Relaxed structures: Fm-3m Ag(111) on P4/mbm Nb3B2(110)

12 cells of Ag(111) on 3 of Nb3B2(110), with [01-1] along [1-10]; the film is strained by +1.2% and −1.3% in the plane and +0.2% along its normal. The learned potential PET-MAD placed the film on the substrate, for up to three pairs of terminations. DFT then relaxed up to 6 Å on each side of the interface, with the rest of the substrate held and the rest of the film rigid, and the same atoms of each slab alone.

The strained slab of Fm-3m Ag(111) alone (Ag60), relaxed in r2SCAN+rVV10:
60
Lattice="0 8.761 0 -9.867 0 0 0 0 23.04" pbc="T T F"
Ag -4.942 0.711 6.809
Ag -0.008 0.712 6.809
Ag -7.409 2.172 6.809
Ag -2.475 2.171 6.809
Ag -4.942 3.631 6.809
Ag -0.009 3.632 6.809
Ag -7.409 5.092 6.809
Ag -2.475 5.092 6.809
Ag -4.942 6.552 6.809
Ag -0.008 6.552 6.809
Ag -7.409 8.012 6.809
Ag -2.475 8.012 6.809
Ag -8.188 0.711 9.161
Ag -3.254 0.712 9.161
Ag -5.721 2.171 9.161
Ag -0.787 2.171 9.161
Ag -8.188 3.632 9.161
Ag -3.254 3.632 9.161
Ag -5.721 5.092 9.16
Ag -0.787 5.091 9.161
Ag -8.187 6.552 9.161
Ag -3.254 6.552 9.161
Ag -5.721 8.012 9.16
Ag -0.787 8.012 9.161
Ag -6.491 0.711 11.522
Ag -1.557 0.711 11.522
Ag -8.957 2.171 11.522
Ag -4.024 2.171 11.522
Ag -6.491 3.632 11.522
Ag -1.557 3.632 11.522
Ag -8.957 5.092 11.522
Ag -4.024 5.092 11.522
Ag -6.491 6.552 11.522
Ag -1.557 6.552 11.522
Ag -8.957 8.012 11.522
Ag -4.024 8.012 11.522
Ag -9.752 0.711 13.867
Ag -4.819 0.711 13.867
Ag -7.285 2.171 13.867
Ag -2.352 2.171 13.867
Ag -9.752 3.632 13.867
Ag -4.819 3.632 13.867
Ag -7.285 5.092 13.867
Ag -2.352 5.092 13.867
Ag -9.752 6.552 13.867
Ag -4.819 6.552 13.867
Ag -7.285 8.012 13.867
Ag -2.352 8.012 13.867
Ag -8.086 0.712 16.233
Ag -3.153 0.712 16.233
Ag -5.619 2.172 16.233
Ag -0.686 2.172 16.233
Ag -8.086 3.632 16.233
Ag -3.153 3.632 16.233
Ag -5.619 5.092 16.233
Ag -0.686 5.092 16.233
Ag -8.086 6.553 16.233
Ag -3.153 6.553 16.233
Ag -5.619 8.013 16.233
Ag -0.686 8.013 16.233

The interface (Ag60B36Nb54), relaxed in r2SCAN+rVV10:
150
Lattice="0 8.761 0 -9.867 0 0 0 0 38.4" pbc="T T F"
Nb -8.22 2.193 7.596
Nb -4.931 2.193 7.596
Nb -1.642 2.193 7.596
Nb -6.577 0.032 7.945
Nb -3.288 0.032 7.945
Nb 0 0.032 7.945
Nb -9.866 4.358 7.948
Nb -6.577 4.358 7.948
Nb -3.288 4.358 7.948
Nb -8.223 6.572 8.759
Nb -4.934 6.572 8.759
Nb -1.645 6.572 8.759
B -6.578 2.191 9.316
B -3.289 2.191 9.316
B 0 2.191 9.316
Nb -8.221 0.63 10.238
Nb -4.932 0.63 10.238
Nb -1.643 0.63 10.238
Nb -8.221 3.753 10.241
Nb -4.932 3.753 10.241
Nb -1.643 3.753 10.241
B -6.579 5.633 10.188
B -3.29 5.633 10.188
B -0.001 5.633 10.188
B -6.579 7.509 10.188
B -3.29 7.509 10.188
B -0.001 7.509 10.188
B -6.578 2.19 11.159
B -3.289 2.19 11.159
B 0 2.19 11.159
Nb -8.223 6.572 11.783
Nb -4.934 6.572 11.783
Nb -1.645 6.572 11.783
Nb -6.578 4.384 12.405
Nb -3.289 4.384 12.405
Nb 0 4.384 12.405
Nb -6.578 8.757 12.404
Nb -3.289 8.757 12.404
Nb 0 8.757 12.404
Nb -8.223 2.19 13.022
Nb -4.934 2.19 13.022
Nb -1.645 2.19 13.022
B -6.578 6.571 13.662
B -3.289 6.571 13.662
B 0 6.571 13.662
B -6.578 1.257 14.589
B -3.29 1.26 14.59
B -0.001 1.261 14.589
B -6.578 3.115 14.589
B -3.29 3.118 14.587
B -0.001 3.119 14.587
Nb -8.224 5.008 14.59
Nb -4.934 5.007 14.59
Nb -1.646 5.012 14.588
Nb -8.223 8.131 14.592
Nb -4.934 8.13 14.592
Nb -1.646 8.135 14.59
B -6.579 6.568 15.511
B -3.288 6.573 15.515
B -0.004 6.573 15.514
Nb -8.223 2.186 16.155
Nb -4.935 2.185 16.156
Nb -1.645 2.196 16.154
Nb -6.58 0.002 16.797
Nb -3.279 0.011 16.801
Nb -0.013 0.011 16.798
Nb -9.857 4.376 16.787
Nb -6.58 4.36 16.793
Nb -3.302 4.374 16.787
Nb -8.228 6.568 17.412
Nb -4.936 6.567 17.412
Nb -1.648 6.572 17.387
B -9.865 2.204 17.951
B -6.581 2.172 17.973
B -3.291 2.203 17.956
B -6.582 5.692 18.837
Nb -1.645 3.767 18.909
B -9.813 5.68 18.902
B -3.353 5.678 18.901
B -9.829 7.444 18.884
B -6.582 7.434 18.927
B -3.332 7.441 18.881
Nb -8.237 0.651 18.953
Nb -4.925 0.653 18.95
Nb -1.641 0.697 18.977
Nb -8.208 3.7 18.99
Nb -4.954 3.696 18.981
B -6.579 2.109 19.701
B -3.251 2.234 19.67
B -0.041 2.238 19.663
Ag -1.656 6.447 20.345
Ag -6.65 6.056 21.099
Ag -9.123 7.613 21.232
Ag -4.136 7.565 21.197
Ag -6.601 0.155 21.332
Ag -3.73 4.76 21.321
Ag -9.472 4.747 21.351
Ag -1.662 2.81 21.537
Ag -6.581 3.365 21.542
Ag -8.949 1.744 21.585
Ag -4.246 1.749 21.588
Ag -1.729 0.064 21.747
Ag -4.998 6.037 23.596
Ag -7.484 4.683 23.74
Ag -0.06 6.138 23.715
Ag -7.429 7.515 23.652
Ag -9.822 0.24 23.831
Ag -4.95 0.156 23.751
Ag -7.329 1.693 23.814
Ag -9.858 3.181 23.812
Ag -4.926 3.221 23.822
Ag -2.435 4.575 23.754
Ag -2.559 7.395 23.84
Ag -2.502 1.657 23.901
Ag -8.194 0.218 26.142
Ag -3.261 0.218 26.142
Ag -5.728 1.679 26.142
Ag -0.794 1.679 26.142
Ag -8.194 3.139 26.142
Ag -3.261 3.139 26.142
Ag -5.728 4.599 26.142
Ag -0.794 4.599 26.142
Ag -8.194 6.059 26.142
Ag -3.261 6.059 26.142
Ag -5.728 7.519 26.142
Ag -0.794 7.519 26.142
Ag -6.522 0.218 28.488
Ag -1.589 0.218 28.488
Ag -8.989 1.679 28.488
Ag -4.056 1.679 28.488
Ag -6.522 3.139 28.488
Ag -1.589 3.139 28.488
Ag -8.989 4.599 28.488
Ag -4.056 4.599 28.488
Ag -6.522 6.059 28.488
Ag -1.589 6.059 28.488
Ag -8.989 7.519 28.488
Ag -4.056 7.519 28.488
Ag -9.79 0.219 30.853
Ag -4.856 0.219 30.853
Ag -7.323 1.679 30.853
Ag -2.39 1.679 30.853
Ag -9.79 3.139 30.853
Ag -4.856 3.139 30.853
Ag -7.323 4.599 30.853
Ag -2.39 4.599 30.853
Ag -9.79 6.06 30.853
Ag -4.856 6.06 30.853
Ag -7.323 7.52 30.853
Ag -2.39 7.52 30.853

The interface (Ag60B36Nb54), relaxed in r2SCAN+rVV10:
150
Lattice="0 8.761 0 -9.867 0 0 0 0 38.4" pbc="T T F"
Nb -6.578 4.365 7.08
Nb -3.289 4.365 7.08
Nb 0 4.365 7.08
Nb -8.223 6.494 7.713
Nb -4.934 6.494 7.713
Nb -1.645 6.494 7.713
B -6.577 2.279 8.393
B -3.288 2.279 8.393
B 0.001 2.279 8.393
Nb -8.22 0.73 9.058
Nb -4.931 0.73 9.058
Nb -1.642 0.73 9.058
B -6.579 5.634 9.143
B -3.29 5.634 9.143
B -0.001 5.634 9.143
B -6.579 7.468 9.138
B -3.29 7.468 9.138
B -0.001 7.468 9.138
Nb -8.22 3.777 9.208
Nb -4.931 3.777 9.208
Nb -1.642 3.777 9.208
B -9.866 2.168 10.125
B -6.577 2.168 10.125
B -3.288 2.168 10.125
Nb -8.222 6.563 10.706
Nb -4.933 6.563 10.706
Nb -1.644 6.563 10.706
Nb -9.866 0.004 11.271
Nb -6.577 0.004 11.271
Nb -3.288 0.004 11.271
Nb -6.578 4.384 11.35
Nb -3.289 4.384 11.35
Nb 0 4.384 11.35
Nb -8.223 2.178 11.955
Nb -4.934 2.178 11.955
Nb -1.645 2.178 11.955
B -6.578 6.571 12.579
B -3.289 6.571 12.579
B 0 6.571 12.579
B -6.578 1.265 13.504
B -3.289 1.265 13.504
B 0 1.265 13.504
B -6.578 3.115 13.504
B -3.289 3.115 13.504
B 0 3.115 13.504
Nb -8.223 5.006 13.504
Nb -4.934 5.006 13.504
Nb -1.645 5.006 13.504
Nb -8.223 8.136 13.504
Nb -4.934 8.136 13.504
Nb -1.645 8.136 13.504
B -6.577 6.588 14.424
B -3.291 6.586 14.425
B -0.002 6.587 14.423
Nb -8.223 2.183 15.061
Nb -4.935 2.185 15.062
Nb -1.646 2.186 15.065
Nb -9.865 0.008 15.731
Nb -6.582 0.006 15.73
Nb -3.292 0.003 15.738
Nb -6.572 4.398 15.671
Nb -3.292 4.391 15.686
Nb -0.009 4.398 15.673
Nb -8.222 6.592 16.295
Nb -4.939 6.583 16.31
Nb -1.648 6.584 16.301
B -6.579 2.184 16.899
B -3.291 2.17 16.911
B -0.004 2.187 16.911
Nb -8.23 3.817 17.815
Nb -4.962 0.695 17.929
Nb -1.628 0.695 17.924
Nb -4.932 3.787 17.86
Nb -1.648 3.789 17.868
B -3.297 5.643 17.904
B -9.866 5.666 17.9
B -6.585 5.672 17.913
B -6.568 7.498 17.887
B -3.301 7.474 17.888
B -0.01 7.491 17.865
Nb -8.223 0.726 17.97
B -6.585 2.304 18.643
B -3.288 2.261 18.678
B -0.004 2.319 18.66
Nb -1.656 6.556 19.323
Nb -8.234 6.652 19.313
Nb -4.928 6.542 19.37
Nb -6.747 4.337 19.978
Nb -9.689 4.44 20.029
Nb -3.294 4.39 20
Ag -3.296 0.248 20.274
Ag -0.597 1.468 20.749
Ag -5.762 1.707 20.792
Ag -8.079 0.246 21.71
Ag -0.344 7.284 21.689
Ag -3.081 6.759 21.899
Ag -5.623 7.799 21.87
Ag -3.138 2.41 21.978
Ag -8.204 3.018 22.062
Ag -5.181 4.782 22.126
Ag -7.839 5.951 22.083
Ag -1.38 4.588 22.227
Ag -1.61 0.335 23.371
Ag -6.473 0.341 24.228
Ag -6.413 3.251 24.234
Ag -8.956 1.642 24.306
Ag -8.98 4.641 24.295
Ag -1.466 6.33 24.348
Ag -8.871 7.603 24.257
Ag -3.967 7.666 24.343
Ag -4.041 1.715 24.395
Ag -1.489 3 24.365
Ag -3.764 4.672 24.366
Ag -6.347 6.145 24.367
Ag -9.659 0.285 26.668
Ag -4.725 0.285 26.668
Ag -7.192 1.745 26.668
Ag -2.259 1.745 26.668
Ag -9.659 3.205 26.668
Ag -4.725 3.205 26.668
Ag -7.192 4.665 26.668
Ag -2.259 4.665 26.668
Ag -9.659 6.125 26.668
Ag -4.725 6.125 26.668
Ag -7.192 7.585 26.668
Ag -2.259 7.585 26.668
Ag -7.987 0.284 29.014
Ag -3.053 0.284 29.014
Ag -5.52 1.745 29.014
Ag -0.586 1.745 29.014
Ag -7.987 3.205 29.014
Ag -3.053 3.205 29.014
Ag -5.52 4.665 29.014
Ag -0.586 4.665 29.014
Ag -7.987 6.125 29.014
Ag -3.053 6.125 29.014
Ag -5.52 7.585 29.014
Ag -0.586 7.585 29.014
Ag -6.321 0.285 31.379
Ag -1.387 0.285 31.379
Ag -8.787 1.745 31.379
Ag -3.854 1.745 31.379
Ag -6.321 3.205 31.379
Ag -1.387 3.205 31.379
Ag -8.787 4.666 31.379
Ag -3.854 4.666 31.379
Ag -6.321 6.126 31.379
Ag -1.387 6.126 31.379
Ag -8.787 7.586 31.379
Ag -3.854 7.586 31.379
